Relaxed point defects in Ag2BeSiS4 (I-4)

Each is one defect in a periodic cell, named by the atoms that it adds and removes. Nearby atoms may have rearranged, and its site needn't be the most stable one. Unless it was free, the lattice is the bulk crystal's, which may come from another functional.

One interstitial Na atom (Ag12Be6NaS24Si6, charge +1), loosely relaxed in r2SCAN:
49
Lattice="-8.4421 2.814 -4.8256 -2.814 8.4421 4.8256 2.814 8.4421 -4.8256" pbc="T T T"
Si -2.999 11.171 -7.167
Ag -5.679 14.062 -7.194
Ag -5.673 8.458 -7.094
S -7.083 12.298 -5.99
S -7.044 6.635 -5.942
S -4.353 10.223 -5.838
Ag -8.424 8.439 -4.79
Ag -2.856 14.021 -4.805
Be -5.813 16.81 -4.804
Be -5.69 5.58 -4.718
Ag -2.997 8.395 -4.744
Be -5.749 11.273 -4.71
S -0.972 9.675 -3.818
S 1.153 7.021 -3.655
S -6.784 4.156 -3.601
S -4.68 12.73 -3.58
S -6.883 15.439 -3.61
S -4.688 7.001 -3.509
S -6.763 9.859 -3.501
Si 0.059 8.39 -2.452
Ag -2.815 16.744 -2.482
Ag -2.824 5.683 -2.352
Si -5.756 14.138 -2.372
Si -5.739 8.419 -2.31
Ag -8.475 11.325 -2.242
Ag -2.244 10.828 -2.128
S -1.471 1.79 -1.358
S -1.477 13.062 -1.271
S -4.297 3.808 -1.236
S -1.365 7.383 -1.205
S -9.908 9.461 -1.214
Ag -4.523 11.883 -1.183
S -4.313 15.186 -1.158
S -7.132 7.353 -1.096
S -4.314 9.419 -1.033
S -7.021 13.012 -1.031
Be -2.834 2.8 -0.065
Ag -0.091 11.256 -0.094
Be -2.781 8.398 0.005
Be -2.786 14.18 -0.043
S -3.846 6.977 1.115
S -1.782 4.165 1.15
S -1.737 9.824 1.195
Na -5.826 11.285 1.171
S -3.739 12.767 1.201
S -7.677 9.647 1.364
Si -2.816 5.591 2.352
Si -2.749 11.263 2.395
Ag -2.867 8.502 4.701

One interstitial Na atom (Ag12Be6NaS24Si6, charge -1), relaxed in r2SCAN:
49
Lattice="-8.4421 2.814 -4.8256 -2.814 8.4421 4.8256 2.814 8.4421 -4.8256" pbc="T T T"
Ag -5.17 8.221 -6.526
S -6.868 12.256 -6.218
S -4.105 10.274 -5.916
S -6.926 6.707 -5.805
Be -5.717 16.878 -4.897
Be -5.567 5.712 -4.778
Ag -8.466 8.299 -4.761
Be -0.046 11.18 -4.789
Be -5.608 11.255 -4.847
Ag -2.817 8.37 -4.711
Ag -8.223 13.403 -4.576
S -6.804 15.428 -3.772
S -6.604 4.183 -3.673
S 1.025 6.99 -3.7
S -4.587 12.719 -3.696
S -1.085 9.825 -3.556
S -6.651 9.87 -3.647
S -4.481 6.941 -3.465
Ag -8.321 5.758 -2.615
Si -5.6 8.442 -2.454
Si 0.039 8.384 -2.458
Ag -8.499 11.3 -2.497
Si -5.664 14.12 -2.505
Si -5.593 2.802 -2.447
Ag -2.828 11.355 -2.429
Ag -2.661 5.584 -2.285
S -4.27 15.292 -1.381
S -9.879 9.526 -1.251
S -4.141 9.473 -1.332
S -7.039 13.074 -1.267
S -4.172 3.813 -1.21
S -7.034 7.439 -1.209
S -1.495 13.124 -1.244
S -1.286 7.37 -1.131
S -1.233 1.943 -0.891
Ag -5.769 11.16 -0.246
Be -2.962 14.227 -0.179
Ag -5.604 5.613 -0.097
Be -2.754 8.422 -0.091
Ag -0.001 16.839 0.003
S -4.002 12.799 0.984
S -3.877 7.044 1.094
S -1.871 4.208 1.244
S -7.483 9.777 1.17
S -1.954 9.851 1.161
Na -1.377 12.607 1.351
Si -3.986 10.637 1.745
Si -2.874 5.672 2.374
Ag -5.454 8.596 2.451

One interstitial Na atom (Ag12Be6NaS24Si6, atomic moments summing to 0.5 μB), loosely relaxed in r2SCAN:
49
Lattice="-8.4421 2.814 -4.8256 -2.814 8.4421 4.8256 2.814 8.4421 -4.8256" pbc="T T T"
Ag -5.642 14.099 -7.176
Ag -5.729 8.426 -7.071
Si -2.997 11.167 -7.13
S -7.051 12.318 -5.977
S -7.052 6.611 -5.899
S -4.354 10.188 -5.822
Ag -8.401 8.412 -4.767
Ag -2.856 13.993 -4.793
Be -5.818 16.807 -4.763
Be -5.704 5.589 -4.701
Ag -2.95 8.353 -4.728
Be -5.737 11.268 -4.697
S -0.95 9.686 -3.801
S 1.186 7.056 -3.682
S -6.779 4.156 -3.567
S -6.892 15.422 -3.605
S -4.73 7.033 -3.502
S -6.74 9.856 -3.474
S -4.669 12.701 -3.536
Ag -2.79 5.916 -2.555
Si 0.102 8.398 -2.446
Si -0.007 14.006 -2.44
Si -5.744 14.142 -2.363
Si -5.717 8.444 -2.26
Ag -2.224 10.826 -2.098
Ag -8.369 11.233 -2.142
S -1.419 1.859 -1.404
S -4.27 15.262 -1.27
S -4.297 3.814 -1.222
S -1.288 7.363 -1.195
S -9.926 9.434 -1.165
S -1.49 13.064 -1.22
Ag -4.492 11.89 -1.094
S -7.11 7.373 -1.046
S -4.255 9.404 -0.994
S -7.003 13.044 -0.997
Be -2.8 2.797 -0.098
Be -2.69 8.336 0.042
Ag -0.162 11.207 -0.007
Be -2.847 14.246 -0.043
S -3.827 6.931 1.116
S -1.781 4.152 1.175
Na -5.866 11.403 1.245
S -3.87 12.97 1.2
S -1.609 9.589 1.276
S -7.67 9.678 1.358
Si -2.655 11.293 2.232
Ag -5.533 8.408 2.309
Ag -2.848 8.566 4.654

One interstitial Co atom (Ag12Be6CoS24Si6, charge +3, atomic moments summing to 2 μB), loosely relaxed in r2SCAN:
49
Lattice="-8.4421 2.814 -4.8256 -2.814 8.4421 4.8256 2.814 8.4421 -4.8256" pbc="T T T"
Ag -5.55 11.264 -9.568
Ag -5.201 8.862 -7.498
S -7.088 6.656 -6.128
S -7.013 12.293 -6.034
S -4.105 10.325 -5.923
Be -5.581 5.635 -4.864
Ag -8.443 8.365 -4.785
Be -0.022 11.241 -4.756
Be -5.63 11.266 -4.799
Ag -2.818 14.042 -4.841
Ag -2.839 8.494 -4.737
Ag -8.463 13.843 -4.67
S -4.567 7.028 -3.678
S 1.024 7.009 -3.68
S -6.666 9.8 -3.677
S -6.734 15.443 -3.73
S -6.635 4.26 -3.639
S -1.066 9.836 -3.563
S -4.58 12.68 -3.625
Ag -2.801 5.65 -2.459
Ag -8.381 11.219 -2.452
Si -5.557 2.879 -2.397
Ag -8.408 5.612 -2.418
Si -5.625 8.405 -2.438
Si -0.029 8.427 -2.359
Ag -2.877 11.215 -2.37
Si -5.668 14.071 -2.448
Si 0.037 14.071 -2.365
S -4.323 15.228 -1.254
S -4.135 3.912 -1.187
S -1.388 7.314 -1.171
S -7.034 7.36 -1.197
S -4.232 9.42 -1.174
S -9.834 9.526 -1.17
S -7.044 13.008 -1.219
S -1.444 13.014 -1.155
S -1.482 1.642 -1.09
Be -2.891 14.243 -0.236
Ag -5.642 11.223 -0.113
Be -2.844 8.339 -0.016
Be -8.424 8.449 -0.039
S -3.882 6.956 1.209
S -1.835 9.736 1.239
S -7.389 9.873 1.186
S -3.857 12.564 1.204
S -1.756 4.184 1.271
Co -1.54 13.029 1.26
Ag -5.636 8.449 2.31
Si -2.923 11.088 2.493

One interstitial Co atom (Ag12Be6CoS24Si6, charge +1, atomic moments summing to 1.9 μB), loosely relaxed in r2SCAN:
49
Lattice="-8.4421 2.814 -4.8256 -2.814 8.4421 4.8256 2.814 8.4421 -4.8256" pbc="T T T"
Ag -5.629 11.217 -9.565
Ag -5.22 8.806 -7.457
S -7.064 6.7 -6.115
S -6.987 12.271 -6.055
S -4.105 10.32 -5.935
Be -5.613 5.649 -4.883
Ag -8.452 8.367 -4.771
Ag -2.825 8.463 -4.758
Be -0.015 11.244 -4.791
Be -5.619 11.268 -4.804
Ag -2.824 14.039 -4.843
Ag -8.424 13.803 -4.701
S -6.645 4.231 -3.679
S -4.584 7.03 -3.669
S -6.661 9.819 -3.675
S -6.696 15.433 -3.728
S 0.995 6.976 -3.636
S -1.048 9.824 -3.591
S -4.573 12.667 -3.614
Si -5.559 2.875 -2.43
Ag -8.39 5.612 -2.435
Ag -2.803 5.697 -2.416
Si -5.628 8.421 -2.434
Si -0.019 8.415 -2.37
Ag -8.398 11.22 -2.448
Ag -2.839 11.229 -2.378
Si -5.645 14.072 -2.433
Si 0.016 14.066 -2.391
S -4.153 3.901 -1.203
S -7.028 7.385 -1.203
S -4.222 9.445 -1.192
S -9.847 9.503 -1.178
S -7.048 13.026 -1.224
S -1.439 13.013 -1.157
S -4.281 15.182 -1.227
S -1.438 1.711 -1.11
S -1.393 7.366 -1.131
Ag -5.666 11.215 -0.093
Be -2.919 14.127 -0.113
Be -8.424 8.447 -0.04
Be -2.856 8.378 0.007
S -1.774 4.186 1.248
S -3.894 6.982 1.211
S -1.844 9.783 1.242
S -7.395 9.851 1.186
S -3.925 12.613 1.18
Co -1.497 12.934 1.214
Ag -5.617 8.472 2.386
Si -2.905 11.2 2.447

One interstitial Co atom (Ag12Be6CoS24Si6, charge -1), relaxed in r2SCAN:
49
Lattice="-8.4421 2.814 -4.8256 -2.814 8.4421 4.8256 2.814 8.4421 -4.8256" pbc="T T T"
Ag -5.677 11.222 -9.542
Ag -5.527 8.307 -7.166
S -4.232 10.231 -6.048
S -7.041 12.37 -5.995
S -7.032 6.655 -5.798
Be -5.513 5.729 -4.78
Ag -2.835 8.473 -4.818
Be -5.625 11.282 -4.847
S -6.598 4.203 -3.681
S -6.624 9.819 -3.681
S -1.038 9.898 -3.658
S -6.638 15.444 -3.718
S -4.543 12.664 -3.646
S -4.435 6.999 -3.497
S 0.957 6.979 -3.548
Co 0.328 4.906 -2.629
Ag -8.4 5.588 -2.489
Si -5.599 2.814 -2.423
Ag -2.425 5.522 -2.381
Si -5.578 8.436 -2.424
Si -0.006 8.505 -2.406
Ag -8.364 11.189 -2.406
Ag -2.791 11.271 -2.384
Si -5.582 14.099 -2.449
S -7.054 13.113 -1.264
S -1.392 1.751 -1.163
S -4.176 3.878 -1.237
S -7.032 7.403 -1.242
S -1.47 7.552 -1.184
S -9.864 9.511 -1.178
S -4.257 9.546 -1.16
S -1.384 13.058 -1.223
S -4.21 15.175 -1.223
Ag -5.945 11.175 -0.192
Ag -5.613 5.624 -0.06
Ag -0.099 5.757 -0.088
Be -2.789 2.83 -0.03
Be -8.444 8.438 -0.042
Be -2.845 8.528 0.049
Be -2.865 14.016 -0.024
Ag -0.117 11.281 0.078
S -3.963 12.493 0.837
S -3.857 7.023 1.144
S -1.739 4.241 1.178
S -7.409 9.773 1.238
S -1.752 9.787 1.29
Si -2.798 5.638 2.383
Ag -5.542 8.45 2.443
Si -2.806 11.286 2.424

One interstitial Co atom (Ag12Be6CoS24Si6, atomic moments summing to 1.1 μB), loosely relaxed in r2SCAN:
49
Lattice="-8.4421 2.814 -4.8256 -2.814 8.4421 4.8256 2.814 8.4421 -4.8256" pbc="T T T"
Ag -5.607 11.203 -9.598
Ag -5.505 8.396 -7.224
S -4.198 10.232 -6.036
S -7.022 12.329 -6.016
S -6.971 6.627 -5.881
Be -5.483 5.66 -4.757
Ag -2.826 8.459 -4.829
Be -5.61 11.26 -4.844
S -6.602 4.2 -3.677
S -6.612 9.797 -3.68
S -1.036 9.857 -3.657
S -4.545 12.654 -3.652
S -6.659 15.435 -3.732
S 0.983 6.989 -3.613
S -4.439 6.989 -3.532
Co 0.326 4.884 -2.641
Ag -8.386 5.587 -2.453
Ag -2.462 5.559 -2.454
Si -5.592 14.087 -2.47
Si -5.578 2.808 -2.432
Si -5.566 8.414 -2.423
Si 0.006 8.478 -2.411
Ag -8.353 11.194 -2.419
Ag -2.775 11.269 -2.409
S -4.15 3.869 -1.252
S -7.032 13.08 -1.26
S -4.219 15.189 -1.268
S -1.393 1.723 -1.152
S -7.006 7.383 -1.229
S -1.41 7.467 -1.169
S -9.834 9.492 -1.208
S -4.206 9.51 -1.191
S -1.383 13.05 -1.23
Ag -5.921 11.109 -0.257
Ag -5.6 5.584 -0.058
Be -2.883 14.05 -0.109
Be -2.797 2.811 -0.02
Ag -0.04 5.652 -0.035
Be -8.433 8.418 -0.048
Be -2.822 8.477 0.033
Ag -0.085 11.242 0.016
S -3.969 12.507 0.821
S -3.845 7.001 1.136
S -1.736 4.202 1.188
S -7.4 9.771 1.217
S -1.752 9.8 1.258
Si -2.784 5.625 2.376
Ag -5.534 8.447 2.39
Si -2.82 11.226 2.443

One interstitial Co atom (Ag12Be6CoS24Si6, charge +2, atomic moments summing to 2.8 μB), loosely relaxed in r2SCAN:
49
Lattice="-8.4421 2.814 -4.8256 -2.814 8.4421 4.8256 2.814 8.4421 -4.8256" pbc="T T T"
Ag -5.584 11.253 -9.561
Ag -5.216 8.884 -7.5
S -7.094 6.677 -6.116
S -7.032 12.296 -6.015
S -4.119 10.35 -5.919
Be -5.608 5.656 -4.842
Ag -8.446 8.385 -4.751
Be -5.642 11.289 -4.782
Be -0.036 11.26 -4.755
Ag -2.833 14.039 -4.833
Ag -2.861 8.501 -4.726
Ag -8.47 13.881 -4.661
S 1.002 7.019 -3.651
S -6.675 9.83 -3.659
S -6.73 15.46 -3.704
S -6.659 4.271 -3.639
S -4.593 7.051 -3.647
S -1.071 9.836 -3.569
S -4.595 12.698 -3.602
Si -5.567 2.899 -2.412
Ag -8.409 5.632 -2.389
Ag -2.819 5.673 -2.424
Si -5.642 8.439 -2.411
Ag -8.392 11.228 -2.413
Ag -2.869 11.254 -2.378
Si -5.675 14.082 -2.415
Si -0.056 8.44 -2.333
S -4.15 3.917 -1.189
S -7.031 7.399 -1.174
S -9.853 9.518 -1.163
S -4.225 9.464 -1.174
S -7.056 13.032 -1.19
S -4.328 15.227 -1.218
S -1.484 1.674 -1.072
S -1.414 7.338 -1.137
S -1.451 13.038 -1.141
Be -2.92 14.223 -0.184
Ag -5.654 11.23 -0.084
Be -2.872 8.373 0.012
Be -8.428 8.464 -0.031
S -3.912 6.995 1.222
S -7.413 9.882 1.189
S -3.865 12.599 1.213
S -1.778 4.196 1.268
S -1.84 9.766 1.259
Co -1.558 13.037 1.27
Si -2.791 5.657 2.431
Ag -5.659 8.474 2.354
Si -2.937 11.108 2.507

One interstitial Al atom (Ag12AlBe6S24Si6, charge +3), loosely relaxed in r2SCAN:
49
Lattice="-8.4421 2.814 -4.8256 -2.814 8.4421 4.8256 2.814 8.4421 -4.8256" pbc="T T T"
Ag -5.536 10.98 -9.405
Ag -5.653 8.465 -7.293
Si -2.948 11.283 -7.223
Ag -5.672 14.056 -7.233
S -7.024 6.689 -5.982
S -4.257 10.209 -5.995
S -7.044 12.333 -5.993
Be -5.646 5.618 -4.816
Ag -8.407 8.417 -4.758
Ag -2.869 8.5 -4.755
Be -5.659 11.274 -4.824
Ag -8.43 14.115 -4.807
Be -0.027 11.243 -4.654
Ag -2.88 14.215 -4.604
S -6.745 4.219 -3.661
S -4.597 7.006 -3.658
S 0.966 7.014 -3.61
S -6.648 9.838 -3.628
S -1.095 9.846 -3.597
S -4.576 12.672 -3.631
S -6.664 15.541 -3.65
Al -2.826 2.806 -2.767
Si -5.655 14.1 -2.457
Ag -2.862 16.578 -2.489
Ag -2.752 5.919 -2.428
Si -5.629 8.406 -2.437
Si -0.007 8.471 -2.371
Ag -8.408 11.219 -2.429
Ag -2.859 11.244 -2.352
Si 0.011 14.032 -2.378
S -1.484 1.728 -1.257
S -4.181 3.879 -1.264
S -7.021 7.331 -1.231
S -4.191 9.381 -1.166
S -9.8 9.474 -1.214
S -1.446 13.03 -1.172
S -7.079 13.055 -1.238
S -1.33 7.406 -1.089
S -4.34 15.139 -1.121
Ag -5.46 11.36 -0.663
Be -8.454 8.314 -0.156
Be -2.811 14.198 -0.131
Be -2.749 8.421 0.051
S -1.761 4.21 1.197
S -3.789 7.001 1.19
S -1.711 9.844 1.21
S -7.326 9.946 1.239
S -3.933 12.57 1.282
Si -2.694 11.205 2.461

One interstitial Al atom (Ag12AlBe6S24Si6, charge +1), loosely relaxed in r2SCAN:
49
Lattice="-8.4421 2.814 -4.8256 -2.814 8.4421 4.8256 2.814 8.4421 -4.8256" pbc="T T T"
Ag -5.66 11.208 -9.507
Ag -4.438 8.58 -7.403
Ag -5.635 13.966 -7.26
S -7.158 12.385 -5.956
S -4.132 10.403 -5.948
S -7.368 6.558 -5.748
Ag -2.801 8.489 -4.869
Be -5.627 5.641 -4.848
Be -5.703 11.33 -4.842
Be -0.075 11.281 -4.781
S -6.412 15.22 -3.985
S -6.635 4.22 -3.676
S -4.55 7.057 -3.726
S -6.651 9.831 -3.736
S 0.874 7.114 -3.594
S -1.164 9.929 -3.588
S -4.506 12.562 -3.625
Al -9.514 16.143 -2.909
Ag -2.786 5.688 -2.473
Si -5.596 8.449 -2.493
Si -5.576 13.989 -2.49
Ag -2.911 16.804 -2.462
Si -5.54 2.898 -2.428
Si -0.133 8.539 -2.355
Ag -8.411 11.12 -2.422
Si -0.045 14.074 -2.409
Ag -2.867 11.23 -2.283
S -7.023 7.398 -1.34
S -7.116 13.061 -1.326
S -4.15 3.954 -1.218
S -1.519 7.452 -1.168
S -9.906 9.492 -1.152
S -4.299 9.494 -1.153
S -1.489 13.066 -1.198
S -4.307 15.102 -1.188
S -1.597 1.619 -1.109
Ag -5.698 5.641 -0.064
Be -8.354 8.466 -0.14
Ag -5.688 11.375 -0.079
Be -2.923 8.441 0.037
Be -2.913 14.105 -0.05
Ag -0.173 5.788 0.12
Ag -0.255 11.287 0.158
S -3.93 6.999 1.182
S -7.375 9.872 1.165
S -3.839 12.606 1.247
S -1.807 4.199 1.255
S -1.865 9.752 1.334
Si -3 11.083 2.539

One interstitial Al atom (Ag12AlBe6S24Si6, charge -1), loosely relaxed in r2SCAN:
49
Lattice="-8.4421 2.814 -4.8256 -2.814 8.4421 4.8256 2.814 8.4421 -4.8256" pbc="T T T"
Ag -4.817 8.212 -6.978
Al -7.086 7.475 -6.809
S -6.996 12.271 -6.063
S -4.048 10.251 -5.89
Be -5.405 6.583 -5.242
Ag -2.613 8.437 -4.861
S -7.369 6.538 -4.785
Be -5.591 11.249 -4.84
Ag 2.662 8.407 -4.744
S -6.525 15.367 -4.036
S -6.535 3.936 -3.757
S -0.947 9.855 -3.66
S 0.924 6.843 -3.559
S -4.342 7.151 -3.575
S -6.656 9.922 -3.645
S -4.509 12.609 -3.644
Si -5.594 14.11 -2.606
Si -5.54 2.725 -2.453
Ag -2.647 5.508 -2.46
Si -5.544 8.514 -2.481
Ag -8.171 5.391 -2.427
Si 0.011 8.415 -2.427
Ag -2.723 11.205 -2.38
Ag -8.454 11.338 -2.364
Si -0.05 14.08 -2.433
S -7.178 13.365 -1.394
S -4.2 15.194 -1.393
S -1.354 1.879 -1.285
S -6.977 7.441 -1.331
S -4.15 3.861 -1.247
S -1.488 7.445 -1.241
S -9.899 9.544 -1.232
S -4.268 9.583 -1.161
S -1.456 13.068 -1.179
Ag -6.195 11.279 -0.381
Ag -5.697 5.581 -0.182
Be -8.375 8.485 -0.168
Be -2.749 2.856 -0.057
Ag -0.226 5.768 -0.056
Ag -0.099 11.186 -0.06
Be -3.017 14.031 -0.139
Be -2.904 8.465 -0.022
S -4.229 12.544 0.685
S -3.911 6.971 1.09
S -1.855 9.826 1.124
S -7.315 9.69 1.202
S -1.819 4.189 1.309
Si -2.968 11.435 2.06
Ag -5.418 8.512 2.4

One interstitial Al atom (Ag12AlBe6S24Si6, charge -3), loosely relaxed in r2SCAN:
49
Lattice="-8.4421 2.814 -4.8256 -2.814 8.4421 4.8256 2.814 8.4421 -4.8256" pbc="T T T"
Ag -5.999 8.525 -7.263
Si -3.014 11.205 -7.143
S -6.731 6.392 -6.062
S -6.94 12.27 -6.117
S -4.355 10.075 -5.931
Ag -8.178 14.342 -5.262
Be -5.482 5.522 -4.754
Ag -2.771 8.404 -4.752
Be -5.705 11.194 -4.793
Be -5.727 16.755 -4.763
Be -0.409 11.263 -4.565
S 1.147 7.424 -3.88
S -6.768 9.736 -3.653
S -4.623 12.691 -3.686
S -6.705 4.292 -3.466
S -4.498 6.926 -3.546
S -6.769 15.445 -3.538
S -1.338 9.937 -3.296
S -0.58 4.889 -3.192
Ag -3.068 4.812 -2.889
Ag -8.654 5.791 -2.56
Si -5.659 8.35 -2.449
Si -0.032 8.469 -2.432
Ag -8.533 11.263 -2.391
Si -5.64 14.05 -2.391
Ag -3.116 11.448 -2.076
S -1.414 7.262 -1.369
S -4.213 15.232 -1.32
S -7.099 7.335 -1.201
S -9.842 9.331 -1.161
S -4.277 9.379 -1.239
S -1.502 13.188 -1.207
S -6.903 12.888 -1.145
S -4.521 3.842 -1.013
S -1.817 1.906 -0.735
Ag 0.091 5.389 -0.408
Ag -10.899 11.525 -0.391
Be -2.596 8.436 -0.167
Be -2.814 14.343 0.026
Ag -5.563 5.846 0.101
Ag -5.646 11.056 0.117
S -1.276 9.811 0.561
S -1.973 4.339 1.092
S -3.784 7.257 1.227
S -7.681 9.803 1.236
Al -4.123 11.219 2.012
Si -2.874 5.719 2.396
Ag -5.593 8.77 2.388
Si -2.057 10.286 2.563

One interstitial Al atom (Ag12AlBe6S24Si6, charge -2, atomic moments summing to 0.5 μB), loosely relaxed in r2SCAN:
49
Lattice="-8.4421 2.814 -4.8256 -2.814 8.4421 4.8256 2.814 8.4421 -4.8256" pbc="T T T"
Ag -5.895 8.512 -7.262
Si -2.983 11.263 -7.169
S -6.825 6.478 -6.134
S -6.954 12.203 -6.134
S -4.304 10.103 -5.964
Ag -8.129 14.32 -5.238
Be -5.532 5.637 -4.812
Ag -2.741 8.412 -4.788
Be -5.685 11.191 -4.814
Be -5.682 16.835 -4.793
Be -0.408 11.186 -4.5
S 1.08 7.225 -3.822
S -4.651 12.723 -3.705
S -4.539 7.02 -3.6
S -6.762 9.772 -3.643
S -6.744 15.52 -3.581
S -6.686 4.36 -3.475
S -1.357 9.858 -3.233
Ag -8.62 5.766 -2.489
Ag -3.028 5.317 -2.383
Si -5.656 8.403 -2.432
Si -0.037 8.379 -2.425
Ag -8.451 11.311 -2.423
Si -5.646 14.113 -2.418
Ag -3.166 11.486 -2.089
S -4.184 15.297 -1.397
S -1.349 7.12 -1.301
S -7.074 7.378 -1.182
S -9.825 9.382 -1.187
S -4.21 9.362 -1.232
S -1.489 13.165 -1.214
S -6.916 12.992 -1.143
S -4.464 3.822 -0.997
S -1.84 1.761 -0.643
Ag -10.921 11.518 -0.312
Ag 0.076 5.295 -0.187
Be -2.576 8.352 -0.152
Be -2.873 14.296 -0.07
Ag -5.576 11.123 0.013
Ag -5.555 5.835 0.106
S -1.319 9.826 0.507
S -3.955 13.004 1.073
S -1.966 4.268 1.154
S -3.766 7.225 1.231
S -7.612 9.934 1.16
Al -4.112 11.039 2.163
Ag -5.609 8.761 2.296
Si -2.853 5.707 2.415
Si -1.971 10.219 2.566

One interstitial Al atom (Ag12AlBe6S24Si6, atomic moments summing to 0.6 μB), loosely relaxed in r2SCAN:
49
Lattice="-8.4421 2.814 -4.8256 -2.814 8.4421 4.8256 2.814 8.4421 -4.8256" pbc="T T T"
Ag -5.414 8.766 -7.634
Si -2.697 11.144 -7.19
Ag -5.592 13.975 -7.231
Al -6.522 6.688 -6.798
S -7.011 12.245 -6.057
S -4.151 10.162 -5.977
Ag -8.401 2.991 -4.879
Ag -2.94 14.037 -4.86
S -7.255 6.691 -4.766
Be -5.604 11.245 -4.839
Ag -2.798 8.445 -4.746
Be -5.535 5.751 -4.365
S -6.631 15.459 -3.927
S 0.994 7.043 -3.8
S -0.975 9.861 -3.68
S -6.595 9.892 -3.606
S -4.621 12.647 -3.583
S -6.536 4.088 -3.548
S -4.301 7.006 -3.347
Si 0.032 8.419 -2.494
Si -5.675 14.174 -2.537
Si -5.56 8.441 -2.409
Ag -8.448 11.226 -2.445
Ag -2.791 11.166 -2.434
Ag -2.555 5.285 -2.337
S -1.378 1.812 -1.36
S -1.451 7.371 -1.383
S -7.386 13.405 -1.412
S -7.034 7.413 -1.272
S -1.473 13.049 -1.268
S -4.299 15.199 -1.29
S -9.912 9.535 -1.22
S -4.2 3.825 -1.116
S -4.281 9.555 -1.143
Ag -6.075 11.405 -0.352
Be -2.872 8.358 -0.162
Be -2.931 14.065 -0.151
Be -8.407 8.496 -0.134
Ag -0.108 11.214 -0.141
Be -2.724 2.809 -0.047
Ag -0.182 5.968 0.111
S -4.043 12.534 0.762
S -1.805 9.671 0.976
S -3.892 6.959 1.061
S -1.776 4.22 1.234
S -7.324 9.78 1.157
Si -2.862 11.222 2.027
Ag -5.527 8.411 2.326
Si -2.857 5.628 2.358

One interstitial Al atom (Ag12AlBe6S24Si6, charge +2, atomic moments summing to 0.6 μB), loosely relaxed in r2SCAN:
49
Lattice="-8.4421 2.814 -4.8256 -2.814 8.4421 4.8256 2.814 8.4421 -4.8256" pbc="T T T"
Ag -5.625 8.438 -7.261
Si -2.856 11.243 -7.214
S -7.05 6.696 -6.052
S -7.033 12.304 -6.068
S -4.289 10.207 -6.033
Be -5.664 11.28 -4.858
Be -5.753 5.664 -4.812
Ag -8.364 8.496 -4.823
Ag -2.856 8.548 -4.795
Be -5.663 16.861 -4.84
Al -2.605 5.453 -4.221
S 1.085 7.005 -3.672
S -4.725 7.166 -3.721
S -0.994 9.808 -3.702
S -4.564 12.653 -3.658
S -6.708 15.443 -3.651
S -6.676 4.217 -3.627
S -6.722 9.96 -3.587
Si 0.026 8.417 -2.46
Ag -2.776 11.197 -2.513
Si -5.624 14.053 -2.512
Ag -8.448 5.65 -2.424
Si -5.693 8.541 -2.389
Ag -8.486 11.207 -2.346
Ag -3.3 5.93 -1.874
S -1.346 12.97 -1.338
S -1.406 1.765 -1.237
S -7.051 7.426 -1.19
S -1.366 7.395 -1.192
S -4.17 9.492 -1.233
S -4.277 3.798 -1.111
S -9.881 9.477 -1.146
S -6.943 13.073 -1.063
S -4.249 15.055 -1.126
Ag 0.004 11.239 -0.072
Be -2.583 14.026 -0.102
Ag -0.005 0.043 -0.004
Be -2.765 2.813 -0.006
Ag -5.651 5.692 0.004
Be -2.753 8.46 0.001
Ag -5.685 11.001 0.062
S -3.641 12.443 0.88
S -1.695 4.242 1.112
S -3.817 7.038 1.154
S -1.664 9.806 1.22
S -7.456 9.779 1.264
Ag -5.553 8.475 2.292
Si -2.739 5.617 2.351
Si -2.758 11.182 2.417

One interstitial Fe atom (Ag12Be6FeS24Si6, charge +2, atomic moments summing to 3.8 μB), loosely relaxed in r2SCAN:
49
Lattice="-8.4421 2.814 -4.8256 -2.814 8.4421 4.8256 2.814 8.4421 -4.8256" pbc="T T T"
Ag -5.574 11.237 -9.588
Ag -5.161 8.933 -7.522
S -7.073 6.646 -6.127
S -6.989 12.269 -6.053
S -4.084 10.34 -5.892
Be -5.599 5.625 -4.845
Ag -8.424 8.36 -4.785
Be -0.016 11.24 -4.784
Be -5.629 11.269 -4.786
Ag -2.816 14.015 -4.84
Ag -2.838 8.469 -4.714
Ag -8.414 13.789 -4.666
S -4.597 7.034 -3.663
S 1.013 6.999 -3.66
S -6.673 9.813 -3.675
S -6.745 15.445 -3.716
S -6.649 4.239 -3.647
S -1.052 9.83 -3.58
S -4.596 12.691 -3.612
Si -5.55 2.88 -2.411
Ag -8.387 5.627 -2.413
Ag -2.82 5.686 -2.433
Si -5.642 8.422 -2.424
Si -0.037 8.429 -2.352
Ag -8.392 11.225 -2.448
Ag -2.865 11.236 -2.401
Si -5.678 14.07 -2.42
S -4.128 3.904 -1.203
S -7.022 7.378 -1.178
S -4.221 9.447 -1.197
S -9.839 9.501 -1.189
S -7.051 13.008 -1.199
S -1.441 13.023 -1.173
S -4.319 15.212 -1.233
S -1.466 1.662 -1.104
S -1.391 7.334 -1.148
Be -2.937 14.173 -0.192
Ag -5.667 11.192 -0.078
Be -8.426 8.443 -0.047
Be -2.861 8.362 -0.017
S -1.753 4.177 1.237
S -3.891 6.974 1.199
S -7.414 9.85 1.192
S -1.843 9.762 1.227
S -3.884 12.594 1.187
Fe -1.451 12.993 1.246
Ag -5.635 8.447 2.338
Si -2.765 5.634 2.4
Si -2.94 11.124 2.463
